Relaxed structures from a DFT study of interstitial H near the interface of amorphous Al2O3 on amorphous InGa3Zn2O8

They can include metastable forms and reference structures, such as a clean host or a free molecule. Learned potentials proposed many of the starting structures, and made any amorphous part.

A periodic cell (Al52Ga30HIn10O158Zn20, charge -1), relaxed in HSE06:
271
Lattice="11 0 0 0 11 0 0 0 25.3497" pbc="T T T"
Ga 8.349 3.927 0.225
O 7.829 9.38 0.183
In 2.486 3.9 0.346
O 0.217 9.904 0.263
Zn 3.499 0.791 0.576
Zn 7.31 0.247 0.766
O 5.864 7.117 0.789
Ga 5.531 5.177 0.929
Ga 9.527 9.095 0.947
O 3.675 5.469 0.972
Ga 3.123 7.249 1.022
O 8.842 5.505 1.147
O 5.736 3.181 1.165
In 10.844 6.174 1.241
O 1.328 7.716 1.167
O 3.288 10.123 1.506
O 9.003 2.867 1.573
O 0.258 0.963 1.704
O 2.908 2.351 1.655
Zn 10.962 2.87 1.676
Zn 1.464 9.842 1.873
H 5.649 9.204 2.116
O 8.832 10.539 2.166
O 6.057 0.436 2.352
O 0.672 4.516 2.377
O 9.81 7.816 2.355
Ga 6.004 2.242 2.676
O 5.971 5.539 2.735
Ga 5.619 7.477 2.713
O 3.775 7.692 2.679
Zn 8.224 6.344 2.858
Ga 4.432 10.256 2.925
Ga 10.181 0.381 3.127
Zn 8.806 3.628 3.304
Ga 2.859 2.094 3.465
O 7.245 7.871 3.467
O 0.362 9.886 3.526
In 7.256 9.9 3.616
O 3.057 0.33 3.861
O 7.293 2.522 3.927
O 4.631 2.701 3.891
O 1.025 6.792 3.896
Ga 10.755 8.104 3.943
Zn 4.818 4.839 4.038
Ga 1.252 4.882 4.098
O 9.973 1.891 4.221
O 8.79 5.203 4.326
Zn 2.89 7.219 4.398
O 5.336 9.907 4.506
O 1.704 2.909 4.581
O 3.054 5.168 4.72
Zn 1.727 10.486 4.899
O 8.655 10.724 4.928
O 4.81 7.324 5.114
Ga 8.3 1.571 5.215
Ga 5.477 2.564 5.583
O 2.599 8.857 5.613
O 5.925 4.356 5.67
O 10.188 8.089 5.669
Zn 10.762 2.903 5.84
O 0.54 4.728 5.842
Ga 4.49 8.967 5.949
O 6.637 1.237 6.081
In 7.846 5.018 6.205
O 8.787 2.931 6.457
In 2.474 3.928 6.531
Zn 4.812 6.096 6.511
O 0.592 10.434 6.496
Zn 10.78 6.365 6.657
In 9.267 9.665 6.713
O 4.056 2.483 6.76
Ga 1.402 8.803 7.138
O 4.595 10.491 7.056
O 7.203 9.249 7.258
Ga 6.386 10.871 7.332
O 1.004 2.488 7.44
O 9.184 5.807 7.48
O 1.294 7.081 7.614
O 6.353 6.098 7.669
Zn 1.532 0.582 7.754
O 3.678 5.142 7.772
O 8.899 0.432 7.939
O 4.254 8.088 7.886
Ga 4.49 1.946 8.464
In 8.08 2.283 8.454
O 10.009 9.163 8.628
O 2.071 9.663 8.629
O 6.176 1.197 8.683
Ga 3.927 9.845 8.727
Zn 2.902 6.754 8.764
In 6.251 7.9 8.79
Ga 5.455 4.883 8.925
O 3.201 0.804 8.978
O 7.138 4.04 9.03
Ga 0.382 2.749 9.189
Zn 8.779 5.2 9.242
O 9.672 3.268 9.522
Ga 9.649 10.83 9.618
O 0.256 0.895 9.678
O 4.535 3.331 9.669
O 5.52 9.715 9.718
O 1.631 3.952 9.84
Ga 9.555 7.976 9.938
O 4.902 6.319 9.992
O 7.832 7.319 10.005
Zn 1.869 0.037 10.303
O 10.111 6.281 10.353
Zn 6.394 0.258 10.544
O 8.3 0.946 10.504
O 2.159 6.906 10.689
Ga 3.109 3.347 10.815
O 9.839 9.476 11.096
In 0.754 5.407 11.154
O 2.917 9.788 11.255
O 2.474 1.77 11.561
In 9.17 2.53 11.627
Zn 7.872 6.297 11.748
Ga 4.453 6.361 11.768
Ga 2.202 8.279 11.941
O 5.366 1.002 12.048
O 10.99 3.518 11.975
O 3.562 4.664 12.052
O 8.245 4.419 12.15
Zn 3.684 0.166 12.411
O 6.102 6.857 12.451
Ga 1.119 1.543 12.84
O 10.334 1.106 12.886
Ga 9.868 9.068 12.887
O 3.537 7.486 12.995
O 8.531 7.78 13.045
O 0.669 8.31 13.062
O 0.616 5.622 13.288
Ga 6.203 1.829 13.411
O 2.027 0.055 13.508
O 8.045 2.079 13.613
Ga 6.765 8.201 13.557
O 6.011 3.637 13.693
Al 0.054 4.026 13.677
Al 7.843 4.048 13.826
Zn 4.14 4.125 13.768
O 6.591 9.993 13.797
O 1.293 2.85 14.096
Al 0.724 7.018 14.299
O 9.732 10.002 14.472
Ga 9.466 0.923 14.597
O 9.564 4.002 14.614
O 7.523 5.556 14.813
Al 3.771 7.474 14.828
O 4.237 5.682 15.03
O 5.536 1.329 15.12
O 5.799 7.583 15.114
O 3.405 9.272 15.105
Al 2.053 10.452 15.136
O 2.126 6.75 15.271
Al 6.499 10.813 15.318
O 10.37 7.25 15.368
O 3.328 3.408 15.504
Al 5.907 5.76 15.629
Al 8.8 6.467 15.73
O 8.082 0.363 15.913
O 10.568 1.885 15.927
Al 1.475 2.497 15.858
Al 2.598 5.099 15.897
O 2.318 0.94 16.04
Al 9.993 8.966 15.965
O 0.731 9.628 16.033
O 8.305 8.183 16.104
Al 4.83 2.672 16.159
O 0.9 4.263 16.157
Al 9.876 3.551 16.404
O 5.858 4.098 16.491
O 5.783 9.78 16.528
Al 6.631 8.184 16.74
Al 4.117 9.338 16.737
O 9.049 5.164 16.944
O 8.161 2.857 16.961
O 4.112 7.631 17.026
O 6.741 6.343 17.186
Al 7.381 4.405 17.36
Al 8.045 1.197 17.474
O 2.72 5.295 17.639
O 2.963 10.183 17.64
O 4.393 1.921 17.654
O 1.633 2.505 17.809
Al 1.218 9.6 17.757
Al 2.766 1.006 17.908
O 10.261 9.088 18.076
O 10.389 3.444 18.222
Al 1.246 4.33 18.21
Al 2.951 6.966 18.162
O 1.484 7.941 18.236
O 6.62 0.6 18.332
O 9.445 0.791 18.473
Al 0.011 1.78 18.528
O 6.92 8.51 18.469
O 0.972 0.171 18.58
O 0.195 5.722 18.573
Al 7.327 6.808 18.937
Al 10.832 7.416 18.946
Al 9.551 5.041 18.954
O 7.581 4.762 19.086
O 9.072 6.847 19.097
Al 5.218 1.532 19.201
Al 9.537 10.221 19.317
Al 6.453 10.038 19.376
O 3.486 0.913 19.657
O 4.799 9.332 19.651
O 3.536 6.8 19.797
O 1.929 4.244 20.029
O 6.032 2.888 20.129
O 6.034 6.424 20.097
O 0.539 1.86 20.244
O 8.041 10.066 20.206
Al 1.058 0.114 20.455
Al 6.215 4.679 20.511
O 5.79 0.439 20.616
Al 4.974 7.815 20.649
O 2.191 9.716 20.594
O 9.848 4.675 20.68
O 0.271 7.468 20.665
O 10.518 10.277 20.741
Al 3.861 10.457 20.667
Al 2.996 5.466 20.792
Al 1.363 3.031 21.198
O 4.432 4.586 21.384
Al 6.638 1.79 21.475
Al 0.123 5.797 21.521
Al 1.802 8.121 21.533
O 6.318 8.58 21.602
O 1.876 6.222 21.92
O 3.662 8.168 21.913
Al 7.675 9.561 21.867
O 8.303 2.314 21.989
O 7.242 4.856 22.019
Al 8.922 4.182 22.138
O 1.062 0.364 22.242
O 2.743 2.421 22.194
O 0.495 3.965 22.386
O 3.977 10.919 22.479
Al 4.189 3.345 22.626
Al 10.684 10.159 22.561
O 9.161 9.049 22.682
O 7.155 0.065 22.845
O 5.682 2.421 22.828
O 9.873 6.021 22.761
Al 2.524 0.811 22.995
O 0.855 8.803 23.023
Al 6.624 5.742 23.432
Al 8.471 1.316 23.481
O 5.059 6.38 23.524
Al 9.307 7.467 23.504
Al 4.218 7.873 23.53
Al 5.429 10.762 23.52
O 9.996 0.466 23.836
O 9.284 3.772 23.929
O 7.635 7.103 23.954
Al 0.045 3.976 24.051
O 5.405 9.104 24.157
O 4.062 3.408 24.382
O 2.074 0.583 24.639
Al 5.759 2.571 24.742
O 2.86 7.97 24.65
O 6.675 4.528 24.783
Al 1.022 8.395 24.778
O 5.183 0.824 24.911
O 7.544 1.857 24.892
O 0.903 5.159 25.02
O 10.251 7.715 24.976
Al 6.667 8.176 25.006
O 0.522 2.604 25.055
Al 0.364 0.757 25.186

A periodic cell (Al52Ga30In10O158Zn20), relaxed in r2SCAN:
270
Lattice="11 0 0 0 11 0 0 0 25.3497" pbc="T T T"
Ga 8.353 3.949 0.248
O 7.802 9.363 0.249
O 0.235 9.925 0.281
In 2.471 3.958 0.425
Zn 3.526 0.81 0.561
Zn 7.333 0.253 0.696
O 5.602 7.227 0.821
Ga 9.541 9.117 0.946
Ga 5.5 5.262 0.973
Ga 3.362 7.39 1.03
O 5.743 3.155 1.22
O 3.645 5.517 1.162
O 8.901 5.521 1.165
O 1.459 7.764 1.204
In 10.939 6.213 1.263
O 3.317 10.125 1.464
O 8.984 2.869 1.602
O 0.313 0.99 1.748
O 2.946 2.336 1.661
Zn 10.923 2.882 1.703
Zn 1.477 9.78 1.867
O 8.87 10.59 2.149
O 6.005 0.221 2.296
O 0.772 4.486 2.332
O 9.827 7.829 2.366
Ga 5.988 2.064 2.629
O 5.942 5.522 2.815
Zn 8.272 6.417 2.804
O 3.866 7.975 2.791
Ga 4.237 10.146 3.018
Ga 10.228 0.385 3.146
O 7.213 7.981 3.219
Zn 8.683 3.659 3.293
Ga 5.541 7.311 3.299
Ga 2.816 2.022 3.441
O 0.388 9.859 3.536
In 7.301 9.984 3.59
O 1.023 6.75 3.841
O 2.989 0.264 3.914
O 7.304 2.357 3.859
O 4.631 2.529 3.883
Zn 4.76 4.563 3.94
Ga 10.772 8.086 3.951
Ga 1.284 4.836 4.078
O 10.001 1.884 4.257
O 8.694 5.231 4.306
Zn 2.835 7.211 4.403
O 5.342 9.726 4.41
O 1.741 2.898 4.584
O 3.091 5.188 4.686
O 8.736 10.678 4.92
Zn 1.68 10.432 4.965
O 4.926 7.246 5.117
Ga 8.326 1.525 5.221
Ga 5.472 2.425 5.591
O 5.917 4.229 5.612
O 2.638 8.791 5.624
O 10.223 8.012 5.678
Zn 10.738 2.888 5.846
O 0.535 4.699 5.814
O 6.655 1.106 6.039
Ga 4.532 8.904 6.013
In 7.83 4.978 6.232
Zn 4.823 5.871 6.404
O 8.762 2.897 6.469
O 0.57 10.36 6.532
In 2.449 3.864 6.55
O 4.035 2.41 6.746
Zn 10.792 6.305 6.688
In 9.268 9.579 6.707
O 4.652 10.472 7.036
Ga 1.401 8.732 7.172
O 7.188 9.133 7.173
O 0.98 2.437 7.424
Ga 6.47 10.809 7.405
O 9.198 5.763 7.498
O 6.344 6.018 7.598
O 1.342 6.995 7.605
O 3.684 5.082 7.744
Zn 1.512 0.529 7.776
O 4.289 8.059 7.836
O 8.761 0.328 7.941
Ga 4.484 1.911 8.46
In 8.079 2.26 8.488
O 10.053 9.122 8.612
O 2.095 9.6 8.637
O 6.176 1.194 8.679
Zn 2.966 6.71 8.745
Ga 3.949 9.832 8.719
In 6.275 7.826 8.753
Ga 5.474 4.834 8.924
O 3.2 0.758 8.965
O 7.161 4.035 9.067
Ga 0.389 2.731 9.191
Zn 8.807 5.194 9.289
O 9.682 3.252 9.519
O 0.248 0.85 9.63
O 5.589 9.704 9.65
Ga 9.626 10.79 9.619
O 4.547 3.298 9.666
O 1.66 3.936 9.787
O 4.907 6.299 9.935
Ga 9.592 7.938 9.932
O 7.873 7.235 9.957
Zn 1.866 0.03 10.318
O 10.211 6.268 10.308
O 8.294 0.947 10.489
Zn 6.395 0.247 10.555
O 2.288 6.902 10.701
Ga 3.115 3.32 10.806
O 9.812 9.464 11.074
In 0.839 5.398 11.158
O 2.967 9.793 11.223
O 2.455 1.744 11.522
In 9.169 2.539 11.631
Zn 7.81 6.295 11.742
Ga 4.365 6.397 11.712
Ga 2.205 8.317 11.945
O 5.342 1.024 12.01
O 0.016 3.515 11.962
O 3.51 4.669 12.027
O 8.25 4.446 12.122
Zn 3.684 0.171 12.428
O 6.042 6.905 12.375
Ga 1.099 1.542 12.814
O 10.315 1.088 12.856
Ga 9.837 9.075 12.879
O 3.514 7.511 13.008
O 8.491 7.79 13.007
O 0.65 8.321 13.025
O 0.652 5.63 13.282
Ga 6.181 1.861 13.379
O 2.007 0.04 13.472
Ga 6.72 8.225 13.516
O 8.03 2.102 13.589
O 5.994 3.675 13.636
Al 0.072 4.038 13.677
Al 7.837 4.074 13.803
Zn 4.12 4.153 13.75
O 6.569 10.025 13.753
O 1.3 2.837 14.073
Al 0.726 7.039 14.286
O 9.72 10.011 14.459
Ga 9.457 0.932 14.59
O 9.56 4.014 14.584
O 7.51 5.586 14.776
Al 3.764 7.502 14.836
O 4.223 5.701 15.015
O 5.519 1.357 15.089
O 5.786 7.608 15.086
O 3.399 9.304 15.099
Al 2.039 10.47 15.12
O 2.114 6.788 15.283
O 10.36 7.271 15.338
Al 6.486 10.839 15.285
O 3.314 3.427 15.492
Al 5.897 5.78 15.611
Al 8.791 6.489 15.705
Al 1.479 2.509 15.842
O 8.07 0.379 15.896
O 10.563 1.896 15.908
Al 2.579 5.122 15.882
O 2.323 0.952 16.026
Al 9.984 8.985 15.965
O 0.722 9.651 16.028
Al 4.818 2.691 16.147
O 0.88 4.279 16.112
O 8.295 8.204 16.088
Al 9.875 3.574 16.386
O 5.856 4.114 16.462
O 5.778 9.81 16.505
Al 6.622 8.212 16.722
Al 4.111 9.374 16.733
O 8.156 2.872 16.944
O 9.038 5.184 16.919
O 4.112 7.661 17.015
O 6.727 6.367 17.169
Al 7.372 4.418 17.352
Al 8.039 1.213 17.463
O 4.389 1.947 17.649
O 2.711 5.311 17.627
O 2.965 10.208 17.658
O 1.626 2.529 17.797
Al 1.213 9.626 17.757
Al 2.763 1.032 17.911
O 10.254 9.112 18.074
O 10.381 3.465 18.213
Al 1.248 4.348 18.226
Al 2.949 6.986 18.152
O 1.482 7.964 18.23
O 6.611 0.627 18.329
O 9.43 0.806 18.479
Al 10.998 1.8 18.532
O 6.917 8.545 18.452
O 0.965 0.196 18.584
O 0.193 5.742 18.567
Al 9.543 5.062 18.948
Al 7.322 6.839 18.919
Al 10.829 7.44 18.938
O 7.58 4.783 19.078
O 9.067 6.873 19.082
Al 5.213 1.571 19.207
Al 9.52 10.232 19.329
Al 6.454 10.074 19.362
O 3.482 0.95 19.665
O 4.812 9.361 19.671
O 3.532 6.82 19.79
O 1.929 4.258 20.033
O 6.024 2.928 20.137
O 6.036 6.454 20.088
O 8.025 10.062 20.226
O 0.528 1.887 20.251
Al 1.044 0.139 20.464
Al 6.214 4.715 20.52
O 5.791 0.478 20.629
O 2.187 9.747 20.598
O 9.84 4.716 20.68
O 0.26 7.506 20.664
Al 4.975 7.835 20.651
Al 3.859 10.491 20.672
Al 2.99 5.49 20.794
O 10.504 10.298 20.759
Al 1.352 3.055 21.213
O 4.428 4.626 21.403
Al 6.626 1.838 21.489
Al 0.103 5.843 21.527
Al 1.799 8.149 21.532
O 6.309 8.561 21.663
O 1.862 6.244 21.923
O 3.658 8.187 21.905
Al 7.666 9.563 21.892
O 8.302 2.348 22
O 7.241 4.886 22.042
Al 8.931 4.215 22.149
O 2.736 2.464 22.228
O 1.054 0.392 22.256
O 0.459 3.977 22.396
O 3.975 10.947 22.49
Al 10.682 10.173 22.581
Al 4.175 3.406 22.667
O 9.153 9.06 22.73
O 9.854 6.053 22.776
O 7.16 0.085 22.867
O 5.675 2.476 22.857
Al 2.52 0.841 23.004
O 0.869 8.825 23.038
Al 8.48 1.343 23.485
Al 6.625 5.761 23.461
O 5.053 6.387 23.542
Al 4.245 7.902 23.508
Al 5.433 10.787 23.524
Al 9.295 7.48 23.563
O 9.997 0.484 23.87
O 9.277 3.807 23.955
Al 0.047 4 24.071
O 7.628 7.101 24.064
O 5.411 9.138 24.174
O 4.061 3.475 24.438
O 2.906 8.01 24.645
O 2.083 0.604 24.654
Al 5.753 2.614 24.774
Al 1.081 8.409 24.788
O 5.205 0.852 24.924
O 7.553 1.893 24.904
O 6.655 4.575 24.86
O 0.922 5.208 25.002
O 10.292 7.729 25.014
O 0.514 2.633 25.092
Al 6.608 8.177 25.075
Al 0.379 0.782 25.212
